Relaxed structures from a DFT study of the gas-phase abstraction ReCl5 + SiH3 → ReCl4 + SiH3Cl

They can include metastable forms and fragments. Learned potentials proposed many of the starting structures.

The products' complex (5 Cl, 3 H, 1 Re and 1 Si atoms, quartet), relaxed in ωB97X-D3(BJ):
10
pbc="F F F"
Re -0.264 -0.527 1.587
Cl 0.096 0.986 3.255
Cl -0.787 -2.171 3.003
Cl 0.787 1.281 0.132
Cl 0.389 -1.994 -0.069
Cl -2.256 0.034 0.771
Si 0.537 0.646 -1.878
H 1.659 -0.245 -2.212
H -0.803 0.055 -1.99
H 0.642 1.934 -2.598
